Relaxed crystal structures

Cs2SBr6 (Fm-3m), relaxed in r2SCAN+rVV10:
{"group": "Fm-3m", "cell": {"a": 10.579}, "sites": [["Cs", "8c", 0.25, 0.25, 0.25], ["S", "4a", 0, 0, 0], ["Br", "24e", 0.2375, 0, 0]]}

Rb2SeCl6 (Fm-3m), relaxed in r2SCAN+rVV10:
{"group": "Fm-3m", "cell": {"a": 9.921}, "sites": [["Rb", "8c", 0.25, 0.25, 0.25], ["Se", "4a", 0, 0, 0], ["Cl", "24e", 0.2432, 0, 0]]}

Tl2SiCl6 (Fm-3m), relaxed in r2SCAN+rVV10:
{"group": "Fm-3m", "cell": {"a": 9.588}, "sites": [["Tl", "8c", 0.25, 0.25, 0.25], ["Si", "4a", 0, 0, 0], ["Cl", "24e", 0.2318, 0, 0]]}

Tl2SCl6 (Fm-3m), relaxed in r2SCAN+rVV10:
{"group": "Fm-3m", "cell": {"a": 9.653}, "sites": [["Tl", "8c", 0.25, 0.25, 0.25], ["S", "4a", 0, 0, 0], ["Cl", "24e", 0.241, 0, 0]]}

Tl2SiCl6 (Fm-3m), relaxed in r2SCAN:
{"group": "Fm-3m", "cell": {"a": 9.739}, "sites": [["Tl", "8c", 0.25, 0.25, 0.25], ["Si", "4a", 0, 0, 0], ["Cl", "24e", 0.2285, 0, 0]]}

Tl2SiCl6 (P63mc), relaxed in r2SCAN+rVV10:
{"group": "P6_3mc", "cell": {"a": 6.742, "c": 11.192}, "sites": [["Tl", "2b", "1/3", "2/3", 0.89], ["Tl", "2a", 0, 0, 0.647], ["Si", "2b", "1/3", "2/3", 0.2628], ["Cl", "6c", 0.177, 0.823, 0.3766], ["Cl", "6c", 0.4884, 0.5116, 0.1482]]}

Tl2SiCl6 (P-3m1), relaxed in r2SCAN+rVV10:
{"group": "P-3m1", "cell": {"a": 6.698, "c": 5.712}, "sites": [["Tl", "2d", "1/3", "2/3", 0.7669], ["Si", "1a", 0, 0, 0], ["Cl", "6i", 0.1573, 0.8427, 0.2221]]}
